Relaxed structures from a DFT study of NiCp adsorbed on Ni(111)

They can include metastable forms and reference structures, such as a clean host or a free molecule. Learned potentials proposed many of the starting structures, and made any amorphous part.

A slab (C5H5Ni65, net moment 39.9 μB), relaxed in rev-vdW-DF2 with the first 32 atoms held:
75
Lattice="9.8909 0 0 -4.9455 8.5658 0 0 0 22.5" pbc="T T F"
Ni 0 0 6
Ni 2.473 0 6
Ni 4.946 0 6
Ni 7.418 0 6
Ni -1.236 2.141 6
Ni 1.236 2.141 6
Ni 3.709 2.141 6
Ni 6.182 2.141 6
Ni -2.473 4.283 6
Ni 0 4.283 6
Ni 2.473 4.283 6
Ni 4.946 4.283 6
Ni -3.709 6.424 6
Ni -1.236 6.424 6
Ni 1.236 6.424 6
Ni 3.709 6.424 6
Ni 0 1.428 8.019
Ni 2.473 1.428 8.019
Ni 4.946 1.428 8.019
Ni 7.418 1.428 8.019
Ni -1.236 3.569 8.019
Ni 1.236 3.569 8.019
Ni 3.709 3.569 8.019
Ni 6.182 3.569 8.019
Ni -2.473 5.71 8.019
Ni 0 5.71 8.019
Ni 2.473 5.71 8.019
Ni 4.946 5.71 8.019
Ni -3.709 7.852 8.019
Ni -1.236 7.852 8.019
Ni 1.236 7.852 8.019
Ni 3.709 7.852 8.019
Ni 1.241 0.714 10.039
Ni 3.714 0.711 10.036
Ni 6.186 0.714 10.039
Ni 8.659 0.706 10.022
Ni 0.005 2.852 10.032
Ni 2.474 2.851 10.039
Ni 4.952 2.851 10.039
Ni 7.422 2.853 10.033
Ni -1.233 4.994 10.032
Ni 1.246 4.997 10.021
Ni 3.713 4.994 10.033
Ni 6.181 4.997 10.022
Ni -2.466 7.135 10.039
Ni 0.001 7.134 10.039
Ni 2.476 7.136 10.033
Ni 4.95 7.136 10.033
Ni 3.713 2.137 12.036
Ni 8.657 2.118 12.032
Ni 0.024 4.294 12.029
Ni 2.48 4.284 12.029
Ni 4.947 4.284 12.029
Ni 7.403 4.291 12.032
Ni 1.244 6.422 12.028
Ni 3.713 6.422 12.035
Ni 6.182 6.422 12.029
Ni -4.943 8.56 12.029
Ni -2.468 8.564 12.036
Ni 0.003 8.564 12.036
Ni 2.478 8.561 12.029
Ni 1.237 2.141 12.057
Ni 6.187 2.14 12.054
Ni -1.233 6.419 12.055
Ni -1.216 3.567 13.847
H 7.823 1.436 15.542
H 0.556 2.11 15.547
H 6.371 3.721 15.524
C -1.524 4.757 15.546
H 0.723 4.813 15.527
H -1.795 5.809 15.517
C 8.222 2.446 15.56
C -0.282 2.803 15.562
C 7.456 3.653 15.551
C -0.194 4.23 15.553

A slab (C5H5Ni65, net moment 39.4 μB), relaxed in rev-vdW-DF2 with the first 32 atoms held:
75
Lattice="9.8909 0 0 -4.9455 8.5658 0 0 0 22.5" pbc="T T F"
Ni 0 0 6
Ni 2.473 0 6
Ni 4.946 0 6
Ni 7.418 0 6
Ni -1.236 2.141 6
Ni 1.236 2.141 6
Ni 3.709 2.141 6
Ni 6.182 2.141 6
Ni -2.473 4.283 6
Ni 0 4.283 6
Ni 2.473 4.283 6
Ni 4.946 4.283 6
Ni -3.709 6.424 6
Ni -1.236 6.424 6
Ni 1.236 6.424 6
Ni 3.709 6.424 6
Ni 0 1.428 8.019
Ni 2.473 1.428 8.019
Ni 4.946 1.428 8.019
Ni 7.418 1.428 8.019
Ni -1.236 3.569 8.019
Ni 1.236 3.569 8.019
Ni 3.709 3.569 8.019
Ni 6.182 3.569 8.019
Ni -2.473 5.71 8.019
Ni 0 5.71 8.019
Ni 2.473 5.71 8.019
Ni 4.946 5.71 8.019
Ni -3.709 7.852 8.019
Ni -1.236 7.852 8.019
Ni 1.236 7.852 8.019
Ni 3.709 7.852 8.019
Ni 1.237 0.712 10.028
Ni 3.709 0.717 10.022
Ni 6.189 0.714 10.028
Ni 8.661 0.705 10.026
Ni 7.428 2.839 9.998
Ni 2.475 2.855 10.024
Ni 4.953 2.86 10.04
Ni -1.209 5.021 10.041
Ni 3.712 4.997 10.029
Ni 6.185 5 10.01
Ni 0.001 7.135 10.047
Ni 4.952 7.133 10.035
Ni 0.002 2.877 10.053
Ni 1.23 4.992 10.057
Ni -2.452 7.128 10.059
Ni 2.461 7.121 10.056
Ni -2.438 4.225 11.901
Ni 2.46 0.028 12.021
Ni 4.955 0.05 11.995
Ni 7.422 0.002 12.03
Ni 1.245 2.137 12.022
Ni 8.66 2.107 12.016
Ni 3.715 2.152 12.032
Ni 6.188 2.151 12.05
Ni 2.499 4.267 12.013
Ni 3.713 6.418 12.04
Ni 6.166 6.435 12.039
Ni 4.945 8.561 12.031
Ni 4.945 4.283 12.069
Ni 1.238 6.423 12.088
Ni -0.026 4.244 12.178
Ni -1.257 6.491 12.196
Ni 6.544 4.857 13.809
C 0.037 5.902 13.873
H 1.079 6.293 14
C -0.288 4.511 14.203
C -1.102 6.729 14.241
H 0.479 3.801 14.525
H -1.012 7.794 14.461
C -1.592 4.527 14.878
C -2.065 5.877 14.938
H -1.905 3.711 15.534
H -2.775 6.282 15.668

A slab (C5H5Ni65, net moment 39.9 μB), relaxed in rev-vdW-DF2 with the first 32 atoms held:
75
Lattice="9.8909 0 0 -4.9455 8.5658 0 0 0 22.5" pbc="T T F"
Ni 0 0 6
Ni 2.473 0 6
Ni 4.946 0 6
Ni 7.418 0 6
Ni -1.236 2.141 6
Ni 1.236 2.141 6
Ni 3.709 2.141 6
Ni 6.182 2.141 6
Ni -2.473 4.283 6
Ni 0 4.283 6
Ni 2.473 4.283 6
Ni 4.946 4.283 6
Ni -3.709 6.424 6
Ni -1.236 6.424 6
Ni 1.236 6.424 6
Ni 3.709 6.424 6
Ni 0 1.428 8.019
Ni 2.473 1.428 8.019
Ni 4.946 1.428 8.019
Ni 7.418 1.428 8.019
Ni -1.236 3.569 8.019
Ni 1.236 3.569 8.019
Ni 3.709 3.569 8.019
Ni 6.182 3.569 8.019
Ni -2.473 5.71 8.019
Ni 0 5.71 8.019
Ni 2.473 5.71 8.019
Ni 4.946 5.71 8.019
Ni -3.709 7.852 8.019
Ni -1.236 7.852 8.019
Ni 1.236 7.852 8.019
Ni 3.709 7.852 8.019
Ni 1.241 0.711 10.032
Ni 3.711 0.709 10.04
Ni 6.188 0.71 10.039
Ni 8.659 0.712 10.033
Ni 0.004 2.852 10.033
Ni 2.483 2.855 10.021
Ni 4.95 2.852 10.033
Ni 7.418 2.855 10.023
Ni -1.23 4.993 10.039
Ni 1.238 4.992 10.039
Ni 3.713 4.994 10.033
Ni 6.187 4.995 10.033
Ni -2.468 7.139 10.04
Ni 0.005 7.135 10.036
Ni 2.477 7.138 10.039
Ni 4.95 7.13 10.021
Ni 3.716 2.142 12.029
Ni 6.184 2.142 12.029
Ni 8.641 2.149 12.034
Ni 1.26 2.152 12.029
Ni 2.481 4.281 12.028
Ni 4.949 4.28 12.035
Ni 7.418 4.28 12.029
Ni -3.706 6.418 12.029
Ni -1.231 6.423 12.036
Ni 1.239 6.422 12.036
Ni 3.715 6.419 12.028
Ni 4.947 8.54 12.03
Ni 0.004 8.561 12.036
Ni 0.003 4.278 12.055
Ni -2.472 8.565 12.057
Ni 2.478 8.564 12.054
Ni 0.024 1.417 13.847
H 7.615 1.519 15.533
H 1.947 2.69 15.527
H -0.589 3.639 15.53
H 4.164 7.827 15.534
H -3.117 8.55 15.534
C 9.49 0.279 15.556
C 0.979 0.661 15.555
C 8.701 1.471 15.555
C 1.04 2.09 15.553
C -0.299 2.592 15.553

A slab (C5H5Ni65, net moment 40.1 μB), relaxed in rev-vdW-DF2 with the first 32 atoms held:
75
Lattice="9.8909 0 0 -4.9455 8.5658 0 0 0 22.5" pbc="T T F"
Ni 0 0 6
Ni 2.473 0 6
Ni 4.946 0 6
Ni 7.418 0 6
Ni -1.236 2.141 6
Ni 1.236 2.141 6
Ni 3.709 2.141 6
Ni 6.182 2.141 6
Ni -2.473 4.283 6
Ni 0 4.283 6
Ni 2.473 4.283 6
Ni 4.946 4.283 6
Ni -3.709 6.424 6
Ni -1.236 6.424 6
Ni 1.236 6.424 6
Ni 3.709 6.424 6
Ni 0 1.428 8.019
Ni 2.473 1.428 8.019
Ni 4.946 1.428 8.019
Ni 7.418 1.428 8.019
Ni -1.236 3.569 8.019
Ni 1.236 3.569 8.019
Ni 3.709 3.569 8.019
Ni 6.182 3.569 8.019
Ni -2.473 5.71 8.019
Ni 0 5.71 8.019
Ni 2.473 5.71 8.019
Ni 4.946 5.71 8.019
Ni -3.709 7.852 8.019
Ni -1.236 7.852 8.019
Ni 1.236 7.852 8.019
Ni 3.709 7.852 8.019
Ni 1.239 0.711 10.032
Ni 3.714 0.71 10.031
Ni 6.183 0.71 10.04
Ni 8.661 0.71 10.04
Ni 0.003 2.852 10.035
Ni 2.476 2.852 10.033
Ni 4.95 2.852 10.034
Ni 7.422 2.856 10.04
Ni -1.233 4.994 10.032
Ni 1.24 4.995 10.033
Ni 3.714 4.995 10.033
Ni 6.187 4.993 10.03
Ni -2.469 7.136 10.025
Ni 0.004 7.137 10.031
Ni 2.476 7.137 10.035
Ni 4.949 7.138 10.031
Ni 2.478 0.032 12.029
Ni -1.234 2.139 12.038
Ni 1.237 2.145 12.033
Ni 3.715 2.144 12.032
Ni 6.186 2.139 12.038
Ni -2.469 4.283 12.046
Ni 0.007 4.276 12.033
Ni 2.477 4.28 12.035
Ni 4.946 4.275 12.032
Ni -1.203 6.406 12.031
Ni 1.246 6.421 12.032
Ni 3.705 6.422 12.032
Ni 6.153 6.403 12.025
Ni -4.94 8.563 12.046
Ni 0.003 8.563 12.045
Ni 2.476 8.565 12.038
Ni -2.487 7.135 13.834
H 1.111 0.434 15.53
H 3.819 0.419 15.533
H -2.503 4.825 15.515
C -2.497 5.911 15.541
H -0.303 6.405 15.523
H 5.207 6.429 15.518
C -1.335 6.746 15.546
C -3.649 6.76 15.543
C -3.2 8.117 15.55
C -1.769 8.109 15.551

A slab (C5H5Ni65, net moment 39.4 μB), relaxed in rev-vdW-DF2 with the first 32 atoms held:
75
Lattice="9.8909 0 0 -4.9455 8.5658 0 0 0 22.5" pbc="T T F"
Ni 0 0 6
Ni 2.473 0 6
Ni 4.946 0 6
Ni 7.418 0 6
Ni -1.236 2.141 6
Ni 1.236 2.141 6
Ni 3.709 2.141 6
Ni 6.182 2.141 6
Ni -2.473 4.283 6
Ni 0 4.283 6
Ni 2.473 4.283 6
Ni 4.946 4.283 6
Ni -3.709 6.424 6
Ni -1.236 6.424 6
Ni 1.236 6.424 6
Ni 3.709 6.424 6
Ni 0 1.428 8.019
Ni 2.473 1.428 8.019
Ni 4.946 1.428 8.019
Ni 7.418 1.428 8.019
Ni -1.236 3.569 8.019
Ni 1.236 3.569 8.019
Ni 3.709 3.569 8.019
Ni 6.182 3.569 8.019
Ni -2.473 5.71 8.019
Ni 0 5.71 8.019
Ni 2.473 5.71 8.019
Ni 4.946 5.71 8.019
Ni -3.709 7.852 8.019
Ni -1.236 7.852 8.019
Ni 1.236 7.852 8.019
Ni 3.709 7.852 8.019
Ni 3.712 0.714 10.028
Ni 8.648 0.679 10.041
Ni 0.019 2.856 9.999
Ni 2.484 2.855 10.026
Ni 4.953 2.853 10.035
Ni 7.417 2.851 10.01
Ni -1.237 4.988 10.04
Ni 1.241 4.991 10.028
Ni 6.183 4.994 10.029
Ni -2.471 7.137 10.024
Ni -0.002 7.137 10.022
Ni 2.477 7.139 10.047
Ni 1.219 0.702 10.053
Ni 6.202 0.701 10.059
Ni 3.719 5.016 10.056
Ni 4.948 7.146 10.056
Ni -1.168 2.142 11.903
Ni 3.713 2.144 12.031
Ni 6.164 2.148 12.037
Ni 1.27 2.155 12.016
Ni -0.004 4.274 12.049
Ni 2.474 4.28 12.03
Ni 4.954 4.282 12.04
Ni -3.68 6.41 12.013
Ni -1.242 6.414 12.032
Ni 1.2 6.392 11.996
Ni -2.464 8.56 12.021
Ni -0.029 8.563 12.021
Ni -2.473 4.283 12.069
Ni 3.715 6.423 12.087
Ni 0.022 0.044 12.178
Ni 2.407 8.55 12.196
Ni 7.712 2.607 13.809
C 3.582 7.727 13.871
H 3.776 6.631 14
C 9.558 0.149 14.204
C 2.289 8.287 14.238
H 1.42 7.665 14.46
H -4.276 8.418 14.527
C 7.477 0.983 14.936
C 8.88 1.264 14.878
H -0.47 1.947 15.537
H 6.765 1.389 15.663
